Relaxed structures from a DFT study of these cases:
- N on O's site near the interface of amorphous Al2O3 on amorphous InGaZnO4
- N on O's site with added H near the interface of amorphous Al2O3 on amorphous InGaZnO4

They can include metastable forms and reference structures, such as a clean host or a free molecule. Learned potentials proposed many of the starting structures, and made any amorphous part.

A periodic cell (Al52Ga20In20NO157Zn20, charge +1), relaxed in r2SCAN:
270
Lattice="11 0 0 0 11 0 0 0 25.6374" pbc="T T T"
Ga 8.298 3.734 0.324
O 7.583 9.464 0.274
O 0.272 9.913 0.281
In 2.581 3.951 0.499
Zn 6.902 0.234 0.612
Zn 3.531 0.533 0.652
O 5.708 7.203 0.706
Ga 5.708 5.302 1.064
O 8.978 5.316 1.101
In 10.952 6.125 1.124
In 3.564 7.495 1.117
In 9.422 9.06 1.105
O 5.867 3.205 1.174
O 1.383 7.709 1.153
O 3.857 5.373 1.344
O 3.106 2.195 1.627
O 9.099 2.644 1.615
O 3.364 9.812 1.589
Zn 0.008 2.892 1.669
O 0.432 0.963 1.784
Zn 1.492 9.629 1.851
O 0.939 4.498 2.193
O 5.873 0.239 2.339
Ga 5.848 2.071 2.554
O 9.752 7.501 2.586
O 8.896 10.504 2.601
O 6.444 5.531 2.845
Zn 8.532 5.762 2.972
O 4.314 7.719 3.123
Ga 10.465 0.263 3.166
Ga 2.915 2.021 3.424
In 4.376 9.881 3.436
Zn 8.902 2.814 3.521
O 0.53 9.707 3.583
O 7.197 2.035 3.818
O 1.243 6.736 3.824
O 4.669 2.659 3.885
Zn 5.045 4.663 3.953
Ga 1.427 4.875 3.97
Ga 10.89 7.944 3.987
O 3.049 0.365 4.169
In 6.136 7.309 4.155
In 7.492 10.893 4.214
O 1.672 2.981 4.318
O 9.4 4.487 4.273
Zn 3.054 7.103 4.528
O 6.087 9.382 4.527
O 10.134 1.412 4.565
O 3.278 5.129 4.593
O 7.997 6.865 4.963
Zn 1.799 10.213 5.064
O 3.122 8.85 5.319
Ga 5.836 2.401 5.485
O 6.25 4.219 5.508
Zn 0.191 2.881 5.643
O 8.812 10.024 5.649
O 10.711 8.016 5.821
O 0.903 4.817 5.91
In 8.299 4.944 5.95
O 6.864 0.992 6.031
O 5.12 6.768 5.964
In 2.855 3.99 6.378
In 9.87 0.499 6.632
O 4.273 2.344 6.577
In 8.618 8.153 6.615
O 0.88 10.62 6.739
Zn 0.294 6.309 6.893
In 4.52 8.501 6.868
Zn 2.909 0.903 7.073
O 1.607 2.41 7.137
O 9.861 2.587 7.113
Zn 5.677 5.362 7.267
Ga 0.501 8.917 7.34
O 4.421 10.558 7.326
O 9.386 6.22 7.365
O 6.819 8.742 7.621
In 6.639 10.882 7.735
O 7.453 4.4 7.812
O 1.607 7.561 7.797
O 4.046 4.495 8.045
O 8.629 0.419 8.361
O 9.989 8.858 8.423
In 8.166 2.571 8.534
Ga 4.488 2.709 8.55
O 6.143 1.889 8.677
In 0.355 2.906 8.803
Zn 8.575 5.489 9.037
O 4.187 8.463 8.97
O 3.43 1.148 9.095
O 5.87 6.186 9.097
Ga 4.213 10.336 9.249
O 0.238 0.892 9.493
In 6.314 8.149 9.649
O 9.56 3.821 9.653
Zn 2.124 7.663 9.678
O 6.025 10.38 9.827
O 1.682 3.876 10.025
Ga 9.911 7.913 10.047
Ga 4.632 5.303 10.11
O 8.219 7.08 10.173
Zn 1.918 0.565 10.259
In 9.511 0.186 10.393
O 4.568 3.438 10.378
O 0.315 6.835 10.395
Zn 6.154 1.4 10.591
O 8.052 1.712 10.602
O 3.112 6.252 10.607
O 3.259 10.209 10.929
Ga 2.926 3.148 11.249
N 2.668 8.886 11.302
O 9.69 9.326 11.252
In 1.097 5.306 11.615
In 9.172 3.026 11.726
O 2.265 1.574 11.824
O 5.402 6.001 11.845
Ga 4.032 7.453 11.822
Zn 7.427 6.334 11.952
O 5.57 8.613 12.024
O 5.207 1.309 12.219
O 0.022 3.545 12.346
Zn 5.039 10.444 12.316
O 10.065 0.987 12.393
O 8.167 4.673 12.447
O 2.773 4.333 12.615
Ga 0.832 1.325 12.902
O 8.1 7.845 13.138
Ga 9.65 8.938 13.069
Ga 2.049 9.016 13.158
Zn 4.369 5.002 13.355
O 3.172 7.316 13.424
O 0.347 8.231 13.452
O 0.358 5.606 13.619
Ga 5.936 2.083 13.689
O 7.803 2.22 13.71
O 1.414 10.735 13.713
Ga 6.499 8.492 13.762
O 5.87 3.899 13.944
Al 10.989 3.971 14.148
Al 7.722 4.134 14.071
O 6.192 10.271 14.066
O 0.583 2.271 14.428
O 9.425 10.01 14.543
Al 0.49 6.944 14.671
In 9.31 1.132 14.793
O 9.342 3.792 14.907
O 7.406 5.641 15.044
O 2.97 9.228 14.96
Al 3.535 7.523 15.249
O 5.626 7.643 15.214
O 4.066 5.708 15.304
O 5.309 1.517 15.364
Al 1.82 10.467 15.457
O 1.891 6.754 15.675
O 10.097 7.266 15.678
Al 6.147 10.982 15.682
O 2.995 3.369 15.767
Al 5.757 5.738 15.817
O 0.639 4.246 15.966
Al 2.407 5.038 16.028
Al 9.743 9.036 16.037
Al 1.321 2.488 16.097
Al 8.523 6.548 16.131
O 7.796 0.359 16.221
O 2.167 0.96 16.257
O 8.085 8.335 16.323
O 0.398 9.717 16.309
Al 4.53 2.788 16.399
O 10.435 1.881 16.601
Al 9.692 3.566 16.725
O 5.67 4.147 16.764
O 5.452 9.796 16.78
Al 6.429 8.272 16.924
O 8.855 5.158 17.22
O 7.984 2.833 17.291
O 6.628 6.437 17.343
O 3.883 7.69 17.254
Al 7.192 4.352 17.647
O 2.69 10.19 17.737
Al 7.846 1.164 17.797
O 2.455 5.217 17.806
O 4.239 1.946 17.905
Al 4.131 9.325 17.854
O 1.498 2.593 18.029
Al 0.943 9.619 18.019
Al 2.582 1.043 18.122
Al 2.669 6.885 18.304
O 10.282 3.551 18.512
O 1.317 7.976 18.508
O 10.135 9.129 18.52
O 6.422 0.543 18.642
Al 10.821 1.801 18.623
Al 1.117 4.316 18.654
O 6.67 8.527 18.705
O 0.809 0.221 18.815
O 9.251 0.842 18.802
O 0.087 5.775 18.894
Al 9.416 5.088 19.209
Al 7.154 6.826 19.157
O 7.402 4.792 19.343
O 8.899 6.876 19.306
Al 10.662 7.477 19.251
Al 5.064 1.542 19.463
O 4.503 9.364 19.645
Al 9.439 10.312 19.655
Al 6.33 9.992 19.797
O 3.287 0.926 19.884
O 3.398 6.756 19.921
O 1.855 4.245 20.339
O 0.413 1.934 20.43
O 5.949 2.83 20.447
O 5.897 6.423 20.358
O 7.95 10.162 20.506
Al 0.933 0.214 20.702
Al 4.785 7.79 20.741
Al 6.114 4.655 20.798
O 5.524 0.383 20.879
O 9.723 4.751 20.937
O 2.039 9.777 20.862
Al 3.715 10.515 20.935
O 0.073 7.513 20.987
Al 2.909 5.495 21.053
O 10.408 10.378 21.084
Al 1.266 3.002 21.474
O 6.144 8.802 21.476
O 4.343 4.606 21.646
Al 6.57 1.681 21.811
Al 0.009 5.815 21.798
Al 1.632 8.188 21.775
O 3.569 8.207 22.032
O 1.771 6.283 22.149
Al 7.558 9.618 22.137
O 8.244 2.354 22.252
O 7.165 4.871 22.307
Al 8.856 4.205 22.393
O 0.963 0.498 22.523
O 2.664 2.477 22.514
O 0.374 3.962 22.627
O 3.832 10.935 22.757
Al 4.119 3.392 22.921
Al 10.583 10.255 22.871
O 6.96 0.112 23.002
O 9.03 9.089 22.999
O 5.591 2.422 23.124
O 9.763 5.958 23.098
Al 2.435 0.864 23.303
O 0.744 8.874 23.29
Al 6.573 5.766 23.723
O 5.012 6.436 23.672
Al 4.128 7.904 23.656
Al 5.321 10.823 23.722
Al 9.262 7.479 23.776
Al 8.694 1.726 23.868
O 9.984 0.53 24.205
O 9.298 3.542 24.22
O 7.568 7.172 24.217
Al 0.091 3.915 24.33
O 5.351 9.127 24.268
O 4.055 3.489 24.693
O 2.819 8.052 24.797
O 2.119 0.526 24.963
Al 5.705 2.649 25.014
Al 1.039 8.409 25.024
O 6.697 4.61 25.109
O 5.179 0.811 25.213
O 7.492 1.944 25.179
O 1.006 5.131 25.199
O 10.259 7.67 25.245
Al 6.548 8.226 25.225
O 0.567 2.571 25.372
Al 0.423 0.741 25.528

A periodic cell (Al52Ga20In20NO157Zn20, net moment 1 μB), relaxed in r2SCAN:
270
Lattice="11 0 0 0 11 0 0 0 25.6374" pbc="T T T"
O 7.59 9.484 0.218
Ga 8.298 3.766 0.332
O 0.294 9.924 0.252
In 2.572 3.951 0.486
Zn 6.967 0.258 0.686
Zn 3.564 0.537 0.676
O 5.708 7.188 0.664
Ga 5.695 5.3 1.091
O 8.955 5.345 1.117
In 3.57 7.502 1.093
O 1.388 7.721 1.14
In 9.423 9.092 1.068
O 5.872 3.223 1.184
In 10.94 6.151 1.177
O 3.84 5.38 1.305
O 3.089 2.209 1.616
O 9.084 2.671 1.616
O 3.355 9.794 1.561
Zn 10.989 2.898 1.659
O 0.408 0.977 1.751
Zn 1.48 9.64 1.865
O 0.922 4.489 2.184
O 5.824 0.285 2.332
O 8.802 10.605 2.461
Ga 5.813 2.111 2.587
O 9.66 7.55 2.552
O 6.378 5.544 2.877
Zn 8.444 5.824 2.995
Ga 10.376 0.295 3.103
O 4.261 7.685 3.107
Ga 2.84 2.026 3.411
Zn 8.84 2.867 3.519
O 0.419 9.734 3.521
In 4.287 9.868 3.456
O 1.067 6.734 3.744
O 7.163 2.052 3.853
O 4.588 2.668 3.887
Zn 4.976 4.676 3.997
Ga 1.341 4.881 3.974
Ga 10.745 7.995 3.999
O 2.9 0.338 4.062
In 7.373 10.896 4.146
O 1.63 3.002 4.338
O 9.329 4.535 4.277
In 6.007 7.294 4.307
Zn 2.873 7.138 4.353
O 6.035 9.352 4.41
O 10.095 1.461 4.494
O 3.197 5.189 4.579
O 7.91 6.864 4.997
Zn 1.638 10.264 5.067
O 2.985 8.881 5.175
Ga 5.676 2.386 5.52
O 6.159 4.189 5.53
O 8.772 10.044 5.464
Zn 0.088 2.929 5.628
O 10.622 8.091 5.802
O 6.441 0.79 5.929
O 0.815 4.868 5.884
In 8.229 4.95 5.981
O 5.039 6.848 6.15
In 2.755 4.004 6.371
In 9.743 0.53 6.505
O 4.118 2.318 6.616
In 8.626 8.223 6.596
Zn 0.223 6.472 6.733
O 0.756 10.707 6.722
O 9.659 2.631 7.014
In 3.863 8.335 6.984
O 1.437 2.47 7.134
Zn 2.733 0.945 7.334
Zn 5.611 5.449 7.433
O 9.347 6.263 7.4
O 1.704 7.606 7.59
O 3.997 10.405 7.634
In 6.215 10.806 7.727
O 7.356 4.416 7.818
O 6.963 8.784 7.757
Ga 0.751 9.219 7.841
O 3.947 4.569 7.987
O 8.354 0.393 8.12
In 8.038 2.534 8.521
Ga 4.437 2.819 8.544
O 10.044 8.991 8.586
O 6.033 1.849 8.654
In 0.193 3.027 8.754
O 4.182 8.115 9.047
Zn 8.479 5.487 9.053
O 3.213 1.529 9.28
O 1.823 9.705 9.31
O 5.962 6.072 9.377
O 10.879 1.094 9.482
Zn 2.204 7.378 9.504
Ga 3.785 9.879 9.617
O 9.396 3.783 9.651
In 6.351 8.119 9.656
O 5.717 10.298 9.836
O 1.642 3.886 9.944
In 9.298 10.892 9.942
Zn 1.585 0.468 10.034
Ga 9.986 7.868 10.113
O 8.312 7.057 10.247
O 4.634 3.484 10.367
O 0.45 6.84 10.362
Zn 6.076 1.219 10.546
Ga 4.7 5.313 10.466
O 8.038 1.478 10.596
O 3.152 6.381 10.872
Ga 2.913 2.853 10.954
O 9.739 9.354 11.267
N 3.463 9.428 11.528
O 2.092 1.335 11.643
In 1.236 5.213 11.564
In 9.165 2.838 11.715
Zn 7.502 6.298 11.987
Ga 4.225 7.599 11.977
O 5.983 8.45 11.986
O 5.234 1.227 12.247
O 5.357 5.976 12.154
O 10.895 3.707 12.303
O 2.87 4.039 12.405
O 8.07 4.535 12.374
Zn 4.988 10.331 12.413
O 10.131 1.04 12.776
Ga 2.139 9.243 12.846
Ga 0.942 1.291 13.018
Ga 9.753 8.944 13.064
O 8.321 7.727 13.266
O 0.536 8.294 13.275
Zn 4.308 4.721 13.39
O 3.276 7.82 13.604
Ga 5.961 2.018 13.69
O 0.817 5.587 13.65
O 7.817 2.195 13.766
Ga 6.695 8.434 13.772
O 1.643 10.714 13.864
O 5.879 3.817 14.045
Al 7.757 4.069 14.044
Al 0.099 4.022 14.075
O 6.257 10.192 14.079
O 0.995 2.502 14.343
Al 0.746 7.037 14.552
O 9.527 9.934 14.581
In 9.331 1.07 14.78
O 9.456 3.877 14.838
O 7.471 5.59 15.021
O 4.12 5.736 15.244
O 5.763 7.618 15.254
O 5.34 1.448 15.386
Al 3.701 7.55 15.384
O 3.328 9.352 15.407
O 10.271 7.243 15.492
Al 1.951 10.467 15.6
O 2.012 6.859 15.736
Al 6.211 10.932 15.684
O 3.093 3.431 15.815
Al 5.826 5.708 15.79
Al 2.454 5.092 16.047
Al 8.724 6.474 15.955
Al 9.878 8.957 16.024
Al 1.431 2.546 16.082
O 0.691 4.291 16.061
O 7.857 0.329 16.219
O 2.245 1.003 16.306
O 0.518 9.657 16.342
Al 4.62 2.781 16.397
O 8.259 8.205 16.359
O 10.541 1.9 16.468
Al 9.822 3.601 16.66
O 5.742 4.135 16.761
O 5.61 9.743 16.83
Al 6.588 8.203 16.948
O 8.078 2.852 17.231
O 8.959 5.186 17.175
O 4.003 7.652 17.322
O 6.647 6.381 17.383
Al 7.286 4.389 17.602
O 2.786 10.167 17.706
Al 7.921 1.188 17.768
O 2.534 5.236 17.828
O 4.315 1.956 17.919
Al 4.252 9.305 17.86
O 1.563 2.606 18.047
Al 2.66 1.079 18.142
Al 1.01 9.594 18.07
Al 2.756 6.883 18.353
O 10.338 3.537 18.488
O 6.513 0.556 18.641
Al 10.906 1.811 18.628
Al 1.177 4.329 18.634
O 1.403 7.967 18.564
O 10.219 9.116 18.551
O 9.347 0.833 18.748
O 6.797 8.506 18.726
O 0.912 0.224 18.805
O 0.142 5.771 18.885
Al 9.48 5.066 19.218
Al 7.232 6.788 19.161
O 7.497 4.761 19.327
Al 10.717 7.458 19.283
O 8.97 6.851 19.355
Al 5.146 1.531 19.464
O 4.585 9.348 19.64
Al 9.495 10.318 19.651
Al 6.411 9.979 19.796
O 3.362 0.902 19.878
O 3.477 6.747 19.961
O 1.893 4.259 20.342
O 0.472 1.93 20.429
O 5.97 6.397 20.358
O 6.016 2.814 20.453
O 8.015 10.202 20.52
Al 1 0.214 20.71
Al 6.176 4.633 20.792
Al 4.869 7.77 20.763
O 2.095 9.774 20.846
O 5.586 0.364 20.872
O 9.799 4.717 20.945
Al 3.785 10.491 20.949
O 0.139 7.493 21.008
Al 2.968 5.481 21.073
O 10.472 10.381 21.073
Al 1.31 3.011 21.477
O 6.227 8.789 21.463
O 4.398 4.577 21.634
Al 6.618 1.667 21.825
Al 0.077 5.798 21.823
Al 1.689 8.19 21.785
O 3.633 8.255 22.02
Al 7.611 9.629 22.145
O 1.846 6.288 22.171
O 8.287 2.348 22.256
O 7.21 4.865 22.304
Al 8.894 4.206 22.395
O 1.019 0.493 22.522
O 2.711 2.47 22.493
O 0.451 3.982 22.646
O 3.886 10.948 22.759
Al 4.163 3.379 22.92
Al 10.63 10.26 22.87
O 6.994 0.109 23.009
O 9.082 9.09 22.99
O 5.632 2.413 23.127
O 9.799 5.957 23.089
Al 2.486 0.87 23.308
O 0.79 8.881 23.281
O 5.04 6.439 23.595
Al 6.595 5.762 23.716
Al 4.156 7.906 23.65
Al 9.288 7.476 23.77
Al 5.362 10.83 23.752
Al 8.727 1.742 23.883
O 10.021 0.545 24.186
O 9.323 3.559 24.213
O 7.59 7.173 24.199
Al 0.108 3.944 24.342
O 5.369 9.124 24.259
O 4.072 3.481 24.685
O 2.833 8.034 24.772
O 2.157 0.545 24.965
Al 5.727 2.651 25.028
Al 1.055 8.405 25.024
O 6.699 4.609 25.101
O 5.209 0.819 25.228
O 7.518 1.957 25.183
O 0.994 5.166 25.22
O 10.275 7.677 25.233
Al 6.568 8.225 25.216
O 0.594 2.588 25.357
Al 0.458 0.753 25.52

A periodic cell (Al52Ga20In20NO157Zn20, charge -1), relaxed in r2SCAN:
270
Lattice="11 0 0 0 11 0 0 0 25.6374" pbc="T T T"
O 7.584 9.487 0.217
O 0.29 9.924 0.248
Ga 8.294 3.767 0.329
In 2.564 3.949 0.487
Zn 6.951 0.258 0.68
Zn 3.56 0.536 0.672
O 5.706 7.198 0.673
Ga 5.689 5.304 1.083
O 8.952 5.344 1.119
In 3.565 7.506 1.091
O 1.382 7.721 1.137
In 9.417 9.093 1.067
O 5.854 3.221 1.18
In 10.937 6.149 1.18
O 3.834 5.383 1.298
O 3.079 2.206 1.62
O 9.073 2.67 1.617
O 3.346 9.794 1.558
Zn 10.978 2.895 1.659
O 0.394 0.973 1.75
Zn 1.471 9.64 1.866
O 0.916 4.482 2.187
O 5.81 0.282 2.324
O 9.659 7.548 2.546
O 8.797 10.598 2.469
Ga 5.8 2.107 2.582
O 6.371 5.542 2.867
Zn 8.437 5.82 2.997
Ga 10.372 0.288 3.112
O 4.253 7.683 3.105
Ga 2.834 2.021 3.417
Zn 8.84 2.857 3.525
O 0.415 9.727 3.524
In 4.269 9.864 3.459
O 1.065 6.724 3.74
O 7.154 2.049 3.843
O 4.583 2.658 3.89
Zn 4.966 4.674 3.988
Ga 1.323 4.871 3.985
Ga 10.742 7.985 3.998
O 2.879 0.331 4.06
In 7.372 10.898 4.158
O 1.615 2.989 4.342
O 9.33 4.53 4.27
In 6.011 7.3 4.291
Zn 2.876 7.122 4.367
O 6.021 9.364 4.416
O 10.081 1.451 4.503
O 3.184 5.172 4.574
O 7.909 6.859 4.982
Zn 1.628 10.255 5.088
O 2.975 8.873 5.17
Ga 5.697 2.391 5.523
O 6.16 4.201 5.506
O 8.768 10.027 5.464
Zn 0.1 2.892 5.658
O 10.609 8.067 5.794
O 0.81 4.857 5.897
O 6.513 0.824 5.964
In 8.239 4.944 5.981
O 5.027 6.85 6.116
In 2.758 3.986 6.376
In 9.724 0.503 6.531
O 4.143 2.311 6.616
In 8.627 8.211 6.607
Zn 0.212 6.467 6.745
O 0.735 10.689 6.733
O 9.68 2.596 7.045
In 3.899 8.361 6.976
O 1.448 2.458 7.157
Zn 2.765 0.936 7.359
Zn 5.622 5.446 7.39
O 9.327 6.251 7.401
O 1.706 7.606 7.595
O 4.022 10.406 7.598
In 6.21 10.809 7.748
O 7.36 4.359 7.787
O 6.967 8.786 7.756
Ga 0.781 9.228 7.891
O 3.965 4.569 7.96
O 8.389 0.362 8.183
In 8.033 2.501 8.554
Ga 4.471 2.821 8.55
O 10.085 8.984 8.626
O 6.038 1.818 8.7
In 0.188 3.044 8.78
O 4.211 8.088 9.031
Zn 8.405 5.484 9.067
O 3.207 1.579 9.28
O 6.045 6.071 9.298
O 1.881 9.784 9.292
Zn 2.236 7.231 9.447
O 10.903 1.149 9.615
O 9.37 3.779 9.661
In 6.409 8.123 9.68
Ga 3.785 9.784 9.687
O 5.678 10.283 9.825
Zn 1.634 0.527 10.039
O 1.632 3.929 9.96
In 9.342 10.902 10.034
Ga 10.025 7.863 10.161
O 4.642 3.518 10.338
O 8.357 7.057 10.255
Ga 4.793 5.331 10.424
O 0.488 6.822 10.375
Zn 6.099 1.078 10.623
O 8.023 1.459 10.634
O 3.237 6.36 10.802
Ga 2.936 2.951 10.951
O 9.803 9.345 11.318
In 1.247 5.247 11.63
N 3.39 9.387 11.626
O 2.239 1.347 11.702
In 9.153 2.855 11.729
O 6.079 8.284 11.876
Ga 4.29 7.591 11.954
O 5.424 5.882 12.109
Zn 7.492 6.367 12.054
O 5.128 1.434 12.245
Zn 3.858 0.088 12.319
O 10.964 3.6 12.293
O 2.856 4.074 12.444
O 8.147 4.593 12.406
O 10.102 1.029 12.745
Ga 0.902 1.318 12.984
Ga 9.793 8.967 13.137
Ga 2.271 9.056 13.189
O 8.326 7.803 13.304
Zn 4.326 4.797 13.386
O 0.541 8.28 13.426
O 3.268 7.377 13.46
Ga 5.971 2.034 13.723
O 7.814 2.207 13.727
O 0.628 5.589 13.657
Ga 6.674 8.592 13.672
O 1.652 10.796 13.798
O 5.899 3.85 14.081
Al 0.07 3.979 14.078
Al 7.768 4.089 14.05
O 6.404 10.314 14.078
O 0.972 2.478 14.365
Al 0.669 6.986 14.649
O 9.569 9.971 14.646
In 9.32 1.079 14.784
O 9.448 3.796 14.858
O 7.508 5.6 15.039
O 3.137 9.249 15.056
O 5.752 7.646 15.184
O 4.136 5.711 15.298
Al 3.682 7.538 15.271
O 5.349 1.469 15.405
Al 1.979 10.462 15.549
O 10.251 7.256 15.64
O 2.009 6.799 15.733
Al 6.246 10.953 15.676
O 3.092 3.412 15.824
Al 5.844 5.706 15.759
Al 8.67 6.532 16.04
Al 1.432 2.526 16.095
O 0.69 4.275 16.088
Al 2.486 5.072 16.067
Al 9.88 8.998 16.115
O 7.873 0.365 16.254
O 2.267 0.99 16.301
O 0.545 9.688 16.345
Al 4.626 2.793 16.412
O 8.227 8.272 16.387
O 10.551 1.89 16.518
Al 9.834 3.598 16.677
O 5.748 4.144 16.78
O 5.566 9.78 16.79
Al 6.531 8.234 16.888
O 8.96 5.184 17.197
O 8.085 2.862 17.262
O 6.673 6.408 17.344
O 3.99 7.688 17.284
Al 7.289 4.391 17.604
Al 7.919 1.205 17.796
O 2.545 5.233 17.846
Al 4.238 9.326 17.846
O 2.793 10.2 17.757
O 4.317 1.97 17.933
Al 2.67 1.068 18.14
O 1.572 2.597 18.059
Al 1.053 9.62 18.052
Al 2.758 6.903 18.313
O 10.349 3.546 18.505
O 10.205 9.128 18.494
Al 10.904 1.81 18.615
Al 1.171 4.33 18.623
O 1.398 7.98 18.553
O 6.504 0.567 18.654
O 6.741 8.522 18.695
O 0.883 0.224 18.826
O 9.334 0.852 18.782
O 0.141 5.782 18.886
Al 7.218 6.82 19.129
Al 9.475 5.085 19.196
O 7.482 4.784 19.326
O 8.96 6.876 19.326
Al 10.718 7.474 19.25
Al 5.138 1.548 19.472
O 4.577 9.371 19.647
Al 9.502 10.317 19.633
Al 6.401 9.993 19.777
O 3.357 0.933 19.9
O 3.47 6.767 19.938
O 1.884 4.266 20.339
O 5.966 6.421 20.346
O 0.46 1.936 20.44
O 6.012 2.834 20.457
O 8.015 10.171 20.497
Al 0.986 0.222 20.708
Al 4.857 7.791 20.741
Al 6.177 4.657 20.778
O 5.59 0.382 20.882
O 9.779 4.743 20.932
O 2.091 9.787 20.858
Al 3.777 10.512 20.939
Al 2.959 5.499 21.046
O 0.124 7.515 20.987
O 10.463 10.374 21.071
Al 1.302 3.023 21.47
O 6.212 8.798 21.475
O 4.388 4.599 21.631
Al 6.612 1.686 21.821
Al 0.06 5.818 21.794
Al 1.68 8.197 21.77
O 3.622 8.24 22.018
O 1.827 6.294 22.149
Al 7.606 9.634 22.13
O 8.283 2.361 22.254
O 7.206 4.877 22.302
Al 8.895 4.218 22.387
O 1.006 0.491 22.529
O 2.698 2.482 22.5
O 0.422 3.982 22.637
O 3.879 10.953 22.757
Al 4.153 3.395 22.913
Al 10.622 10.258 22.865
O 7 0.118 23.008
O 9.071 9.095 22.991
O 5.624 2.427 23.126
O 9.796 5.968 23.081
Al 2.477 0.875 23.304
O 0.777 8.875 23.278
O 5.035 6.44 23.626
Al 4.149 7.907 23.645
Al 6.592 5.765 23.717
Al 5.361 10.832 23.738
Al 9.283 7.482 23.767
Al 8.715 1.742 23.878
O 10.009 0.547 24.189
O 9.314 3.566 24.217
O 7.587 7.174 24.204
Al 0.1 3.946 24.336
O 5.361 9.129 24.258
O 4.063 3.488 24.682
O 2.827 8.039 24.77
O 2.151 0.552 24.964
Al 5.717 2.654 25.023
Al 1.048 8.404 25.02
O 6.696 4.613 25.104
O 5.201 0.821 25.218
O 7.508 1.961 25.181
O 0.988 5.165 25.219
O 10.267 7.678 25.233
Al 6.559 8.228 25.212
O 0.585 2.591 25.356
Al 0.448 0.754 25.516
